Relaxed structures: Fm-3m Pt(100) on Fdd2 Y3Ge5(011)

8 cells of Pt(100) on 1 of Y3Ge5(011), with [011] along [100]; the film is strained by +3.2% and −0.9% in the plane and −2.0% along its normal. The learned potential PET-MAD placed the film on the substrate, for up to three pairs of terminations. DFT then relaxed up to 6 Å on each side of the interface, with the rest of the substrate held and the rest of the film rigid, and the same atoms of each slab alone.

The interface (Ge30Pt48Y18), relaxed in r2SCAN+rVV10:
96
Lattice="5.7444 0 0 0 11.0352 0 0 0 40.32" pbc="T T F"
Y 4.387 3.045 7.138
Y 5.662 8.565 7.145
Ge 1.548 2.397 7.343
Ge 2.759 7.914 7.355
Ge 5.679 0.406 7.467
Ge 4.374 5.92 7.451
Y 1.504 5.318 8.488
Y 2.801 10.834 8.488
Ge 2.805 2.783 9.571
Ge 1.498 8.301 9.574
Ge 4.571 4.728 9.733
Ge 5.473 10.251 9.746
Y 4.238 7.568 10.346
Y 0.069 2.055 10.351
Ge 3.263 0.849 11.193
Ge 1.051 6.369 11.196
Y 2.872 4.246 12.192
Y 1.436 9.763 12.192
Ge 0 3.758 12.809
Ge 4.308 9.275 12.809
Ge 1.441 1.669 13.01
Ge 2.867 7.186 13.01
Y 4.387 1.061 13.906
Y 5.665 6.579 13.906
Ge 4.303 4.043 14.888
Ge 0.005 9.56 14.888
Ge 1.782 0.442 15.2
Ge 2.526 5.96 15.2
Y 1.357 3.311 15.686
Y 2.951 8.829 15.686
Ge 3.962 2.195 16.586
Ge 0.346 7.713 16.586
Y 4.212 5.463 17.487
Y 0.095 10.98 17.486
Ge 1.218 4.979 18.15
Ge 3.088 10.498 18.15
Ge 0.015 2.782 18.503
Ge 4.293 8.301 18.501
Y 2.9 2.333 19.36
Y 1.407 7.851 19.362
Ge 2.752 5.367 20.017
Ge 1.554 10.886 20.018
Y 5.392 4.435 21.026
Y 4.658 9.954 21.023
Ge 4.885 1.629 21.945
Ge 5.173 7.15 21.944
Ge 2.303 4.335 22.165
Ge 2.006 9.852 22.165
Pt 0.717 2.941 23.409
Pt 3.596 8.46 23.409
Pt 0.583 0.23 23.514
Pt 3.728 5.749 23.511
Pt 3.532 0.203 23.553
Pt 3.642 2.95 23.593
Pt 0.777 5.719 23.553
Pt 0.67 8.466 23.596
Pt 2.127 1.595 25.547
Pt 5.037 1.597 25.535
Pt 2.165 4.349 25.52
Pt 2.182 7.112 25.547
Pt 5.014 7.114 25.536
Pt 2.144 9.866 25.521
Pt 5.06 4.344 25.578
Pt 4.992 9.862 25.579
Pt 0.717 0.211 27.482
Pt 3.587 0.221 27.489
Pt 0.724 2.976 27.493
Pt 3.587 2.972 27.489
Pt 0.721 5.739 27.489
Pt 3.59 5.729 27.483
Pt 0.721 8.489 27.488
Pt 3.584 8.494 27.494
Pt 2.154 1.595 29.405
Pt 5.027 1.595 29.405
Pt 2.154 4.354 29.405
Pt 5.027 4.354 29.405
Pt 2.154 7.113 29.405
Pt 5.027 7.113 29.405
Pt 2.154 9.871 29.405
Pt 5.027 9.871 29.405
Pt 0.72 0.215 31.326
Pt 3.592 0.215 31.326
Pt 0.72 2.974 31.326
Pt 3.592 2.974 31.326
Pt 0.72 5.732 31.326
Pt 3.592 5.732 31.326
Pt 0.72 8.491 31.326
Pt 3.592 8.491 31.326
Pt 2.157 1.596 33.201
Pt 5.03 1.596 33.201
Pt 2.157 4.355 33.201
Pt 5.03 4.355 33.201
Pt 2.157 7.114 33.201
Pt 5.03 7.114 33.201
Pt 2.157 9.873 33.201
Pt 5.03 9.873 33.201

The strained slab of Fm-3m Pt(100) alone (Pt48), relaxed in r2SCAN+rVV10:
48
Lattice="5.7444 0 0 0 11.0352 0 0 0 23.04" pbc="T T F"
Pt 0.717 0.215 6.766
Pt 3.591 0.215 6.766
Pt 0.715 2.973 6.766
Pt 3.592 2.973 6.766
Pt 0.717 5.732 6.766
Pt 3.59 5.732 6.766
Pt 0.718 8.491 6.766
Pt 3.589 8.491 6.766
Pt 2.154 1.593 8.645
Pt 5.026 1.593 8.647
Pt 2.153 4.352 8.645
Pt 5.026 4.352 8.647
Pt 2.153 7.111 8.646
Pt 5.026 7.111 8.646
Pt 2.154 9.87 8.645
Pt 5.026 9.87 8.646
Pt 0.717 0.213 10.557
Pt 3.589 0.213 10.557
Pt 0.717 2.972 10.557
Pt 3.588 2.972 10.557
Pt 0.717 5.731 10.557
Pt 3.589 5.731 10.557
Pt 0.717 8.49 10.557
Pt 3.589 8.49 10.557
Pt 2.153 1.592 12.478
Pt 5.025 1.592 12.478
Pt 2.153 4.351 12.478
Pt 5.025 4.351 12.478
Pt 2.153 7.109 12.478
Pt 5.025 7.109 12.478
Pt 2.153 9.868 12.478
Pt 5.025 9.868 12.478
Pt 0.719 0.212 14.4
Pt 3.591 0.212 14.4
Pt 0.719 2.97 14.4
Pt 3.591 2.97 14.4
Pt 0.719 5.729 14.4
Pt 3.591 5.729 14.4
Pt 0.719 8.488 14.4
Pt 3.591 8.488 14.4
Pt 2.156 1.593 16.275
Pt 5.028 1.593 16.275
Pt 2.156 4.352 16.275
Pt 5.028 4.352 16.275
Pt 2.156 7.111 16.275
Pt 5.028 7.111 16.275
Pt 2.156 9.869 16.275
Pt 5.028 9.869 16.275

The interface (Ge30Pt48Y18), relaxed in r2SCAN+rVV10:
96
Lattice="5.7444 0 0 0 11.0352 0 0 0 40.32" pbc="T T F"
Ge 4.415 0.199 6.94
Ge 5.626 5.717 6.933
Y 4.489 3.05 8.061
Y 5.559 8.567 8.063
Ge 1.609 2.432 8.577
Ge 2.696 7.954 8.584
Ge 0.122 0.423 8.81
Ge 4.18 5.94 8.806
Y 1.422 5.293 9.653
Y 2.883 10.812 9.654
Ge 2.902 2.794 10.699
Ge 1.398 8.312 10.7
Ge 4.626 4.711 11.018
Ge 5.42 10.233 11.025
Y 0.109 2.056 11.506
Y 4.196 7.572 11.5
Ge 3.219 0.924 12.377
Ge 1.09 6.442 12.377
Y 2.872 4.246 13.351
Y 1.436 9.763 13.351
Ge 0 3.758 13.968
Ge 4.308 9.275 13.968
Ge 1.441 1.669 14.17
Ge 2.867 7.186 14.17
Y 4.387 1.061 15.066
Y 5.665 6.579 15.066
Ge 4.303 4.043 16.047
Ge 0.005 9.56 16.047
Ge 1.782 0.442 16.359
Ge 2.526 5.96 16.359
Y 1.357 3.311 16.845
Y 2.951 8.829 16.845
Ge 3.918 2.257 17.828
Ge 0.454 7.655 17.85
Y 5.716 0.036 18.493
Y 4.231 5.5 18.586
Ge 1.381 5.158 19.294
Ge 5.66 2.912 19.688
Ge 4.584 8.423 19.691
Ge 2.674 10.687 19.696
Y 1.943 7.822 20.801
Y 2.648 2.421 20.888
Y 5.256 10.657 21.6
Y 5.356 5.144 21.667
Ge 2.526 5.149 22.103
Ge 2.432 10.6 22.218
Ge 5.363 2.373 22.279
Ge 5.173 7.875 22.27
Pt 1.065 0.993 23.68
Pt 3.848 1.006 23.715
Pt 1.114 3.746 23.675
Pt 3.873 3.722 23.725
Pt 1.083 6.521 23.688
Pt 1.01 9.219 23.668
Pt 3.845 6.501 23.771
Pt 3.836 9.27 23.754
Pt 5.353 2.359 25.703
Pt 2.455 5.117 25.738
Pt 5.346 5.118 25.737
Pt 5.347 7.882 25.714
Pt 2.439 10.643 25.733
Pt 5.337 10.644 25.744
Pt 2.456 2.36 25.797
Pt 2.442 7.887 25.806
Pt 1.016 0.984 27.688
Pt 3.904 0.982 27.68
Pt 1.014 3.744 27.682
Pt 3.906 3.745 27.679
Pt 1.014 6.494 27.689
Pt 3.904 6.5 27.679
Pt 1.012 9.267 27.691
Pt 3.899 9.265 27.679
Pt 2.458 2.364 29.6
Pt 5.33 2.364 29.6
Pt 2.458 5.123 29.6
Pt 5.33 5.123 29.6
Pt 2.458 7.882 29.6
Pt 5.33 7.882 29.6
Pt 2.458 10.641 29.6
Pt 5.33 10.641 29.6
Pt 1.024 0.984 31.522
Pt 3.896 0.984 31.522
Pt 1.024 3.743 31.522
Pt 3.896 3.743 31.522
Pt 1.024 6.502 31.522
Pt 3.896 6.502 31.522
Pt 1.024 9.26 31.522
Pt 3.896 9.26 31.522
Pt 2.461 2.365 33.397
Pt 5.333 2.365 33.397
Pt 2.461 5.124 33.397
Pt 5.333 5.124 33.397
Pt 2.461 7.883 33.397
Pt 5.333 7.883 33.397
Pt 2.461 10.642 33.397
Pt 5.333 10.642 33.397
